Relaxed structures from a DFT study of interstitial Pt at the coherent twin boundary on (111) in Ge (Fd-3m)

They can include metastable forms, forms that only their symmetry keeps from distorting, and reference structures, such as a clean host or a free molecule. Many lattices were held, and may come from another functional. Learned potentials proposed many of the starting structures, and made any amorphous part.

A periodic cell with the fault and a point defect at one site (240 Ge and 1 Pt atoms), relaxed in r2SCAN:
241
Lattice="12.0491 -6.9566 0 0 13.9131 0 0 0 32.8123" pbc="T T T"
Ge 6.016 -3.474 2.435
Ge 10.041 -3.479 2.445
Ge 0.001 0 2.444
Ge 4.016 -0.001 2.445
Ge 8.033 0 2.436
Ge 2.008 3.478 2.445
Ge 6.034 3.483 2.434
Ge 10.041 3.479 2.445
Ge 0.001 6.946 2.435
Ge 4.017 6.956 2.436
Ge 8.034 6.956 2.445
Ge 2.008 10.435 2.445
Ge 8.023 -4.632 3.243
Ge 4.028 2.325 3.242
Ge 0.001 9.263 3.243
Ge 2.008 -1.159 3.267
Ge 6.028 -1.156 3.259
Ge 10.038 -1.159 3.259
Ge 0.001 2.317 3.267
Ge 8.035 2.315 3.259
Ge 2.014 5.798 3.258
Ge 6.024 5.8 3.259
Ge 10.044 5.798 3.268
Ge 4.016 9.272 3.258
Ge 8.014 -4.627 5.692
Ge 1.998 -1.154 5.724
Ge 6.03 -1.154 5.715
Ge 10.032 -1.157 5.715
Ge 0 2.307 5.724
Ge 4.036 2.33 5.691
Ge 8.035 2.31 5.715
Ge 2.016 5.799 5.714
Ge 6.018 5.803 5.714
Ge 10.051 5.802 5.725
Ge 0 9.254 5.692
Ge 4.014 9.267 5.714
Ge 10.011 -5.779 6.524
Ge 4.018 -2.319 6.505
Ge 8.031 -2.322 6.545
Ge 2.04 1.178 6.52
Ge 6.024 1.163 6.544
Ge 10.045 1.159 6.544
Ge 0.001 4.639 6.505
Ge 4.02 4.635 6.544
Ge 8.033 4.637 6.505
Ge 2.005 8.116 6.544
Ge 6.026 8.119 6.545
Ge 0.002 11.559 6.524
Ge 9.917 -5.719 8.98
Ge 4.072 -2.345 8.972
Ge 8.034 -2.316 9.028
Ge 2.13 1.228 8.976
Ge 6.031 1.159 9.027
Ge 10.03 1.15 9.028
Ge 4.02 4.644 9.027
Ge 7.988 4.611 8.972
Ge 0.006 4.698 8.971
Ge 2.01 8.116 9.028
Ge 6.012 8.111 9.028
Ge 0.008 11.449 8.98
Pt 0.002 0.002 9.369
Ge 6.033 -1.154 9.845
Ge 10.038 -1.164 9.846
Ge 8.032 2.314 9.846
Ge 2.017 5.802 9.845
Ge 6.022 5.798 9.846
Ge 4.011 9.274 9.846
Ge 12.041 -4.505 9.875
Ge 4.068 2.349 9.902
Ge 12.041 2.251 9.902
Ge 9.932 5.736 9.877
Ge 7.97 9.303 9.903
Ge 2.119 12.68 9.874
Ge 8.033 -4.638 12.35
Ge 2.033 -1.174 12.32
Ge 6.028 -1.16 12.305
Ge 10.043 -1.158 12.305
Ge 0 2.348 12.32
Ge 4.016 2.318 12.35
Ge 8.032 2.319 12.306
Ge 2.01 5.799 12.305
Ge 6.024 5.796 12.306
Ge 10.018 5.784 12.322
Ge 0 9.276 12.349
Ge 4.019 9.275 12.305
Ge 6.019 -3.475 13.138
Ge 10.042 -3.467 13.149
Ge 0.001 0 13.082
Ge 4.026 -0.007 13.148
Ge 8.034 0 13.124
Ge 2.007 3.49 13.148
Ge 6.03 3.481 13.137
Ge 10.031 3.473 13.149
Ge 0.001 6.949 13.138
Ge 8.024 6.949 13.149
Ge 4.017 6.957 13.124
Ge 2.019 10.43 13.148
Ge 6.021 -3.475 15.596
Ge 10.038 -3.475 15.602
Ge 0.002 0 15.554
Ge 4.023 0.001 15.601
Ge 8.035 0 15.585
Ge 2.013 3.483 15.601
Ge 6.03 3.48 15.595
Ge 10.04 3.473 15.602
Ge 0.002 6.951 15.595
Ge 4.018 6.957 15.585
Ge 8.029 6.958 15.602
Ge 2.01 10.429 15.602
Ge 10.046 -5.8 16.4
Ge 4.015 -2.319 16.417
Ge 8.029 -2.316 16.412
Ge 2.005 1.157 16.4
Ge 6.03 1.161 16.412
Ge 10.042 1.154 16.412
Ge 0 4.635 16.417
Ge 4.021 4.641 16.412
Ge 8.035 4.638 16.417
Ge 2.01 8.11 16.412
Ge 6.021 8.118 16.412
Ge 0.001 11.599 16.4
Ge 10.045 -5.799 18.859
Ge 4.018 -2.319 18.871
Ge 8.032 -2.317 18.868
Ge 2.008 1.158 18.859
Ge 6.029 1.16 18.868
Ge 10.042 1.156 18.868
Ge 0.001 4.637 18.871
Ge 4.021 4.639 18.868
Ge 8.035 4.637 18.871
Ge 2.011 8.112 18.868
Ge 6.024 8.117 18.868
Ge 0.002 11.597 18.859
Ge 8.035 -4.639 19.677
Ge 2.008 -1.159 19.681
Ge 6.025 -1.159 19.686
Ge 10.041 -1.161 19.686
Ge 0.001 2.317 19.681
Ge 4.016 2.317 19.677
Ge 8.036 2.318 19.685
Ge 2.01 5.795 19.685
Ge 6.026 5.798 19.686
Ge 10.043 5.797 19.681
Ge 0.002 9.276 19.677
Ge 4.016 9.274 19.686
Ge 8.037 -4.639 22.133
Ge 2.011 -1.159 22.135
Ge 6.027 -1.159 22.138
Ge 10.043 -1.16 22.138
Ge 0.003 2.318 22.135
Ge 4.019 2.318 22.133
Ge 8.037 2.318 22.138
Ge 2.012 5.796 22.138
Ge 6.028 5.798 22.138
Ge 10.045 5.797 22.135
Ge 0.003 9.276 22.133
Ge 4.019 9.275 22.138
Ge 6.027 -3.48 22.955
Ge 10.043 -3.48 22.956
Ge 0.002 -0.001 22.956
Ge 4.017 -0.001 22.956
Ge 8.035 -0.001 22.958
Ge 2.01 3.476 22.956
Ge 6.026 3.477 22.955
Ge 10.044 3.478 22.956
Ge 0.002 6.957 22.955
Ge 4.018 6.955 22.958
Ge 8.036 6.956 22.956
Ge 2.01 10.435 22.956
Ge 6.027 -3.48 25.432
Ge 10.043 -3.48 25.433
Ge 0.002 -0.001 25.432
Ge 4.017 -0.001 25.433
Ge 8.034 -0.001 25.434
Ge 2.01 3.476 25.433
Ge 6.026 3.477 25.432
Ge 10.043 3.478 25.433
Ge 0.002 6.956 25.432
Ge 4.018 6.955 25.434
Ge 8.035 6.956 25.433
Ge 2.01 10.434 25.433
Ge 8.036 -4.638 26.254
Ge 2.01 -1.16 26.253
Ge 6.027 -1.16 26.253
Ge 10.044 -1.16 26.253
Ge 0.002 2.318 26.253
Ge 4.018 2.318 26.254
Ge 8.035 2.319 26.253
Ge 2.01 5.796 26.253
Ge 6.027 5.796 26.253
Ge 10.044 5.797 26.253
Ge 0.002 9.275 26.254
Ge 4.019 9.275 26.253
Ge 8.034 -4.639 28.707
Ge 2.008 -1.16 28.707
Ge 6.026 -1.161 28.707
Ge 10.042 -1.16 28.707
Ge 0.001 2.316 28.707
Ge 4.017 2.317 28.707
Ge 8.034 2.318 28.707
Ge 2.009 5.796 28.707
Ge 6.026 5.796 28.707
Ge 10.043 5.797 28.707
Ge 0.001 9.275 28.707
Ge 4.018 9.274 28.707
Ge 10.043 -5.798 29.525
Ge 4.017 -2.319 29.521
Ge 8.035 -2.32 29.523
Ge 2.01 1.159 29.525
Ge 6.026 1.159 29.523
Ge 10.043 1.159 29.523
Ge 0.002 4.635 29.521
Ge 4.018 4.636 29.523
Ge 8.036 4.638 29.521
Ge 2.01 8.115 29.523
Ge 6.027 8.115 29.523
Ge 0.002 11.594 29.525
Ge 10.042 -5.798 31.982
Ge 4.014 -2.318 31.977
Ge 8.033 -2.32 31.98
Ge 2.009 1.159 31.982
Ge 6.025 1.159 31.98
Ge 10.042 1.159 31.98
Ge 0.001 4.634 31.977
Ge 4.017 4.636 31.98
Ge 8.037 4.639 31.976
Ge 2.008 8.115 31.98
Ge 6.026 8.115 31.98
Ge 0.001 11.593 31.982
Ge 6.022 -3.476 32.792
Ge 10.043 -3.479 32.799
Ge 0.001 0 32.799
Ge 4.018 -0.001 32.799
Ge 8.034 -0.001 32.793
Ge 2.009 3.478 32.799
Ge 6.031 3.48 32.792
Ge 10.042 3.478 32.799
Ge 0.001 6.951 32.792
Ge 4.018 6.956 32.793
Ge 8.035 6.956 32.799
Ge 2.01 10.435 32.799

A periodic cell with the fault and a point defect at one site (240 Ge and 1 Pt atoms), relaxed in r2SCAN:
241
Lattice="12.0491 -6.9566 0 0 13.9131 0 0 0 32.8123" pbc="T T T"
Ge 12.035 -6.949 2.42
Ge 10.045 -3.48 2.438
Ge 3.975 0.025 2.415
Ge 8.049 0.011 2.417
Ge 1.995 3.488 2.42
Ge 6.029 3.48 2.439
Ge 10.043 3.481 2.437
Ge -0.001 6.959 2.439
Ge 4.015 6.954 2.437
Ge 8.031 6.957 2.439
Ge 2.01 10.431 2.439
Ge 6.024 10.416 2.418
Ge 6.004 -1.146 3.126
Ge 4.002 2.342 3.235
Ge 1.982 12.756 3.234
Ge 8.039 -4.637 3.258
Ge 10.044 -1.163 3.258
Ge 0.004 2.318 3.26
Ge 8.04 2.32 3.263
Ge 2.006 5.799 3.256
Ge 6.025 5.798 3.26
Ge 10.04 5.8 3.256
Ge 0.001 9.277 3.26
Ge 4.019 9.27 3.263
Ge 6.115 -1.214 5.531
Ge 8.069 -4.655 5.715
Ge 10.074 -1.183 5.715
Ge 0.028 2.302 5.72
Ge 4.006 2.345 5.682
Ge 8.094 2.322 5.723
Ge 2.014 5.792 5.713
Ge 6.035 5.781 5.718
Ge 10.047 5.793 5.713
Ge 4.043 9.22 5.724
Ge 0.018 9.274 5.718
Ge 1.98 12.749 5.681
Ge 10.071 -5.812 6.541
Ge 8.066 -2.337 6.522
Ge 2.041 1.14 6.54
Ge 10.079 1.133 6.544
Ge 6.037 1.25 6.455
Ge 0.027 4.619 6.541
Ge 4.017 4.644 6.54
Ge 8.05 4.638 6.543
Ge 12.044 4.634 6.54
Ge 2.016 8.101 6.543
Ge 6.067 8.097 6.543
Ge 3.948 11.54 6.45
Pt 5.278 -0.73 7.782
Ge 10.071 -5.811 9.022
Ge 8.066 -2.338 9.04
Ge 2.041 1.142 9.023
Ge 10.079 1.133 9.02
Ge 0.028 4.62 9.022
Ge 4.017 4.645 9.023
Ge 8.051 4.639 9.021
Ge 12.044 4.635 9.023
Ge 2.016 8.102 9.021
Ge 6.067 8.098 9.02
Ge 6.038 1.25 9.109
Ge 3.948 11.54 9.113
Ge 8.07 -4.655 9.848
Ge 10.074 -1.183 9.848
Ge 0.028 2.302 9.844
Ge 8.094 2.322 9.84
Ge 6.035 5.782 9.846
Ge 4.043 9.22 9.839
Ge 0.018 9.275 9.846
Ge 4.006 2.345 9.882
Ge 2.014 5.793 9.851
Ge 10.047 5.794 9.851
Ge 1.981 12.749 9.882
Ge 6.116 -1.214 10.033
Ge 8.039 -4.636 12.305
Ge 10.044 -1.162 12.305
Ge 0.004 2.319 12.303
Ge 4.003 2.344 12.329
Ge 8.04 2.321 12.301
Ge 2.006 5.8 12.307
Ge 6.025 5.799 12.303
Ge 10.04 5.801 12.308
Ge 0.001 9.278 12.304
Ge 4.02 9.272 12.3
Ge 1.982 12.758 12.329
Ge 6.005 -1.145 12.438
Ge 12.035 -6.948 13.144
Ge 10.045 -3.479 13.125
Ge 3.975 0.026 13.149
Ge 8.05 0.012 13.147
Ge 1.995 3.489 13.144
Ge 6.03 3.481 13.124
Ge 10.044 3.482 13.126
Ge -0.001 6.96 13.124
Ge 4.015 6.955 13.126
Ge 8.031 6.958 13.124
Ge 2.01 10.432 13.124
Ge 6.024 10.417 13.145
Ge 12.043 -6.951 15.597
Ge 10.044 -3.477 15.584
Ge 4.009 0.007 15.602
Ge 8.046 0.007 15.6
Ge 2.003 3.484 15.596
Ge 6.029 3.48 15.582
Ge 10.045 3.481 15.585
Ge 0.002 6.96 15.583
Ge 4.019 6.956 15.584
Ge 8.033 6.957 15.583
Ge 2.011 10.434 15.583
Ge 6.027 10.424 15.6
Ge 10.036 -5.793 16.409
Ge 4.017 -2.319 16.403
Ge 8.035 -2.318 16.403
Ge 12.045 -2.313 16.408
Ge 2.001 1.166 16.415
Ge 6.027 1.162 16.403
Ge 10.05 1.166 16.413
Ge 4.018 4.637 16.401
Ge 8.036 4.639 16.402
Ge 2.01 8.116 16.402
Ge 6.025 8.108 16.412
Ge 0.003 11.596 16.402
Ge 10.038 -5.794 18.864
Ge 4.017 -2.318 18.86
Ge 8.034 -2.317 18.86
Ge 12.047 -2.315 18.864
Ge 2.005 1.163 18.868
Ge 6.026 1.162 18.86
Ge 10.046 1.164 18.867
Ge 4.019 4.639 18.859
Ge 8.035 4.64 18.859
Ge 2.01 8.117 18.859
Ge 6.025 8.113 18.866
Ge 0.002 11.596 18.859
Ge 8.031 -4.636 19.679
Ge 12.046 -4.634 19.679
Ge 2.008 -1.158 19.677
Ge 6.025 -1.158 19.674
Ge 10.04 -1.156 19.679
Ge 4.016 2.32 19.677
Ge 8.034 2.321 19.675
Ge 2.009 5.798 19.675
Ge 6.025 5.795 19.679
Ge 10.042 5.798 19.675
Ge 0.004 9.278 19.68
Ge 4.017 9.276 19.676
Ge 8.033 -4.635 22.132
Ge 2.01 -1.157 22.13
Ge 6.026 -1.157 22.128
Ge 10.041 -1.156 22.131
Ge 0 2.322 22.132
Ge 4.018 2.321 22.13
Ge 8.035 2.321 22.129
Ge 2.011 5.799 22.129
Ge 6.026 5.798 22.132
Ge 10.043 5.799 22.129
Ge 0.004 9.279 22.132
Ge 4.018 9.277 22.129
Ge 6.024 -3.476 22.949
Ge 0 0.002 22.949
Ge 4.017 0.002 22.949
Ge 8.032 0.003 22.949
Ge 2.009 3.48 22.949
Ge 6.026 3.479 22.95
Ge 10.042 3.48 22.949
Ge 0.001 6.958 22.949
Ge 4.017 6.958 22.949
Ge 8.034 6.958 22.95
Ge 10.04 -3.475 22.95
Ge 2.011 10.437 22.95
Ge 6.024 -3.476 25.426
Ge 10.04 -3.475 25.425
Ge 0 0.002 25.426
Ge 4.017 0.002 25.426
Ge 8.032 0.003 25.426
Ge 2.009 3.48 25.426
Ge 6.025 3.479 25.425
Ge 10.042 3.48 25.426
Ge 0.001 6.958 25.426
Ge 4.017 6.958 25.426
Ge 8.034 6.958 25.426
Ge 2.01 10.437 25.425
Ge 8.033 -4.635 26.244
Ge 2.01 -1.157 26.245
Ge 6.026 -1.157 26.247
Ge 10.041 -1.156 26.244
Ge 0 2.322 26.243
Ge 4.018 2.321 26.246
Ge 8.034 2.322 26.246
Ge 2.01 5.799 26.246
Ge 6.026 5.798 26.243
Ge 10.043 5.799 26.247
Ge 0.003 9.279 26.243
Ge 4.018 9.278 26.246
Ge 8.031 -4.636 28.696
Ge 12.046 -4.634 28.696
Ge 2.009 -1.158 28.699
Ge 6.025 -1.158 28.702
Ge 10.04 -1.156 28.697
Ge 4.017 2.321 28.699
Ge 8.034 2.321 28.7
Ge 2.009 5.798 28.7
Ge 6.026 5.795 28.696
Ge 10.042 5.799 28.7
Ge 0.004 9.278 28.696
Ge 4.017 9.276 28.7
Ge 10.039 -5.794 29.512
Ge 4.017 -2.317 29.516
Ge 8.035 -2.317 29.515
Ge 12.047 -2.315 29.512
Ge 2.006 1.164 29.508
Ge 6.026 1.162 29.516
Ge 10.046 1.164 29.509
Ge 4.019 4.639 29.517
Ge 8.035 4.64 29.516
Ge 2.01 8.117 29.516
Ge 6.026 8.113 29.509
Ge 0.002 11.596 29.517
Ge 10.036 -5.794 31.967
Ge 4.017 -2.32 31.973
Ge 8.035 -2.319 31.972
Ge 12.045 -2.314 31.967
Ge 2.001 1.165 31.961
Ge 6.027 1.162 31.973
Ge 10.05 1.165 31.963
Ge 4.018 4.637 31.974
Ge 8.036 4.638 31.973
Ge 2.01 8.115 31.973
Ge 6.025 8.107 31.963
Ge 0.003 11.595 31.974
Ge 12.044 -6.951 32.779
Ge 10.043 -3.478 32.792
Ge 4.009 0.006 32.774
Ge 8.046 0.006 32.775
Ge 2.003 3.484 32.779
Ge 6.03 3.48 32.793
Ge 10.045 3.48 32.791
Ge 0.002 6.959 32.792
Ge 4.018 6.955 32.791
Ge 8.034 6.957 32.792
Ge 2.011 10.433 32.793
Ge 6.027 10.424 32.776

A periodic cell with the fault and a point defect at one site (240 Ge and 1 Pt atoms), relaxed in r2SCAN:
241
Lattice="12.0491 -6.9566 0 0 13.9131 0 0 0 32.8123" pbc="T T T"
Ge 6.025 -3.478 2.435
Ge 10.044 -3.479 2.445
Ge 0.002 0.001 2.442
Ge 4.017 0.001 2.442
Ge 8.033 0.001 2.436
Ge 2.009 3.478 2.442
Ge 6.023 3.478 2.445
Ge 10.043 3.479 2.436
Ge 0 6.957 2.435
Ge 4.018 6.957 2.436
Ge 8.034 6.958 2.436
Ge 2.009 10.438 2.445
Ge 8.032 -4.637 3.253
Ge 2.01 -1.155 3.264
Ge 6.027 -1.159 3.252
Ge 10.041 -1.156 3.253
Ge 0.005 2.318 3.264
Ge 4.015 2.318 3.264
Ge 8.037 2.32 3.252
Ge 2.01 5.8 3.252
Ge 6.028 5.8 3.253
Ge 10.041 5.797 3.252
Ge 0 9.274 3.253
Ge 4.019 9.274 3.253
Ge 2.009 -1.152 5.72
Ge 6.029 -1.161 5.705
Ge 10.04 -1.155 5.705
Ge 0.006 2.317 5.72
Ge 4.011 2.316 5.72
Ge 8.038 2.319 5.705
Ge 12.046 2.316 5.705
Ge 2.009 5.803 5.705
Ge 6.026 5.802 5.705
Ge 10.037 5.795 5.705
Ge 4.019 9.273 5.705
Ge 8.028 9.275 5.705
Ge 4.022 -2.322 6.519
Ge 8.039 -2.321 6.526
Ge 6.032 1.159 6.518
Ge 10.042 1.16 6.54
Ge -0.001 4.645 6.519
Ge 4.019 4.645 6.518
Ge 8.029 4.636 6.527
Ge 12.046 4.634 6.519
Ge 2.009 8.123 6.526
Ge 6.025 8.117 6.54
Ge 10.036 8.116 6.519
Ge 2.009 1.161 6.575
Ge 10.03 -5.791 8.992
Ge 8.04 -2.322 9.004
Ge 12.041 -2.31 8.992
Ge 6.038 1.165 8.991
Ge 10.041 1.16 9.022
Ge 4.027 4.647 8.991
Ge 8.028 4.636 9.005
Ge 12.048 4.626 8.992
Ge 2.009 8.125 9.004
Ge 6.025 8.117 9.022
Ge 4.019 11.584 8.992
Ge 2.008 1.161 9.072
Ge 8.031 -4.636 9.842
Ge 12.018 -4.619 9.824
Ge 6.026 -1.159 9.797
Ge 10.039 -1.16 9.841
Ge 4.047 2.336 9.821
Ge 8.033 2.321 9.841
Ge 2.009 5.799 9.797
Ge 6.026 5.797 9.841
Ge 10.041 5.798 9.798
Ge 0 9.274 9.842
Ge 4.015 9.275 9.841
Ge 2.008 12.719 9.824
Ge 6.082 -1.186 12.242
Ge 9.995 5.771 12.243
Ge 2.015 5.86 12.242
Ge 11.928 -4.561 12.269
Ge 10.044 -1.155 12.302
Ge 8.039 2.319 12.302
Ge 12.041 2.314 12.303
Ge 4.139 2.387 12.266
Ge 6.027 5.804 12.302
Ge 4.02 9.278 12.302
Ge 8.023 9.271 12.303
Ge 2.014 12.614 12.269
Pt 2.013 1.166 12.675
Ge 8.042 0.005 13.114
Ge 12.047 -0.001 13.114
Ge 10.041 3.475 13.115
Ge 4.025 6.963 13.114
Ge 8.03 6.959 13.115
Ge 6.022 10.434 13.115
Ge 9.98 -3.448 13.178
Ge 4.133 -0.073 13.151
Ge 6.077 3.51 13.178
Ge 2.001 3.617 13.152
Ge 11.938 6.893 13.153
Ge 2.003 10.37 13.178
Ge 6.027 -3.477 15.578
Ge 10.041 -3.477 15.626
Ge 4.044 -0.016 15.597
Ge 8.035 -0.001 15.578
Ge 2.008 3.512 15.598
Ge 6.025 3.479 15.626
Ge 10.04 3.479 15.578
Ge 12.024 6.942 15.598
Ge 0.002 6.958 15.578
Ge 4.016 6.96 15.578
Ge 8.033 6.955 15.578
Ge 2.008 10.435 15.626
Ge 4.027 -2.325 16.425
Ge 8.026 -2.315 16.414
Ge 2.009 1.161 16.352
Ge 6.035 1.153 16.424
Ge 10.041 1.16 16.395
Ge 8.039 4.642 16.413
Ge 12.038 4.632 16.425
Ge 0 4.651 16.425
Ge 4.016 4.651 16.424
Ge 2.008 8.109 16.413
Ge 6.025 8.117 16.395
Ge 10.031 8.11 16.425
Ge 2.01 1.16 18.826
Ge 10.036 -5.795 18.877
Ge 8.028 -2.315 18.871
Ge 12.045 -2.314 18.878
Ge 6.031 1.161 18.877
Ge 10.042 1.16 18.857
Ge 4.022 4.643 18.877
Ge 8.039 4.641 18.871
Ge 2.009 8.11 18.871
Ge 6.026 8.117 18.857
Ge -0.001 11.589 18.877
Ge 4.018 11.588 18.878
Ge 8.028 -4.635 19.686
Ge 2.008 -1.153 19.673
Ge 6.023 -1.159 19.691
Ge 10.036 -1.155 19.686
Ge 0.006 2.316 19.673
Ge 4.012 2.316 19.673
Ge 8.039 2.321 19.685
Ge 2.008 5.795 19.691
Ge 6.03 5.801 19.685
Ge 10.043 5.798 19.691
Ge 0 9.27 19.686
Ge 4.018 9.269 19.686
Ge 8.031 -4.636 22.139
Ge 2.01 -1.156 22.129
Ge 6.026 -1.158 22.142
Ge 10.04 -1.156 22.139
Ge 0.005 2.318 22.129
Ge 4.016 2.318 22.129
Ge 8.038 2.32 22.138
Ge 2.01 5.797 22.142
Ge 6.029 5.801 22.138
Ge 10.043 5.798 22.142
Ge 0.001 9.272 22.139
Ge 4.019 9.272 22.139
Ge 6.025 3.478 22.95
Ge 6.024 -3.478 22.96
Ge 10.043 -3.479 22.951
Ge 0.002 0.001 22.956
Ge 4.016 0.001 22.956
Ge 8.032 0.002 22.961
Ge 2.009 3.477 22.956
Ge 10.044 3.478 22.961
Ge 0 6.955 22.96
Ge 4.018 6.955 22.961
Ge 8.035 6.958 22.961
Ge 2.009 10.436 22.951
Ge 6.025 -3.478 25.436
Ge 10.043 -3.479 25.429
Ge 0.002 0 25.432
Ge 4.016 0 25.433
Ge 8.033 0 25.436
Ge 2.009 3.477 25.433
Ge 6.025 3.478 25.428
Ge 10.042 3.478 25.436
Ge 0.001 6.956 25.436
Ge 4.018 6.956 25.436
Ge 8.034 6.957 25.436
Ge 2.009 10.436 25.429
Ge 8.036 -4.636 26.253
Ge 2.01 -1.159 26.252
Ge 6.026 -1.158 26.255
Ge 10.042 -1.16 26.253
Ge 0.002 2.319 26.252
Ge 4.018 2.319 26.252
Ge 8.033 2.32 26.253
Ge 2.01 5.797 26.254
Ge 6.027 5.796 26.253
Ge 10.044 5.798 26.254
Ge 0.003 9.276 26.253
Ge 4.017 9.276 26.253
Ge 8.035 -4.637 28.707
Ge 2.009 -1.159 28.706
Ge 6.025 -1.159 28.708
Ge 10.042 -1.16 28.706
Ge 0.001 2.319 28.706
Ge 4.017 2.319 28.706
Ge 8.033 2.319 28.706
Ge 2.009 5.797 28.708
Ge 6.025 5.796 28.706
Ge 10.042 5.797 28.708
Ge 0.002 9.276 28.707
Ge 4.016 9.276 28.706
Ge 10.043 -5.796 29.523
Ge 4.017 -2.318 29.523
Ge 8.035 -2.319 29.523
Ge 2.01 1.16 29.522
Ge 6.025 1.16 29.523
Ge 10.042 1.16 29.52
Ge 0.001 4.637 29.523
Ge 4.018 4.637 29.523
Ge 8.034 4.638 29.523
Ge 2.01 8.117 29.523
Ge 6.026 8.116 29.52
Ge 0.002 11.595 29.523
Ge 10.043 -5.796 31.98
Ge 4.016 -2.318 31.979
Ge 8.035 -2.319 31.98
Ge 2.009 1.16 31.979
Ge 6.025 1.16 31.98
Ge 10.042 1.16 31.975
Ge 0.001 4.637 31.979
Ge 4.017 4.637 31.979
Ge 8.033 4.637 31.98
Ge 2.009 8.118 31.98
Ge 6.026 8.116 31.976
Ge 0.002 11.595 31.98
Ge 6.026 -3.478 32.792
Ge 10.044 -3.478 32.8
Ge 0.002 0.001 32.797
Ge 4.018 0.001 32.797
Ge 8.034 0.001 32.793
Ge 2.01 3.478 32.797
Ge 6.025 3.478 32.799
Ge 10.043 3.479 32.793
Ge 0.001 6.957 32.792
Ge 4.018 6.957 32.793
Ge 8.034 6.958 32.793
Ge 2.01 10.437 32.8
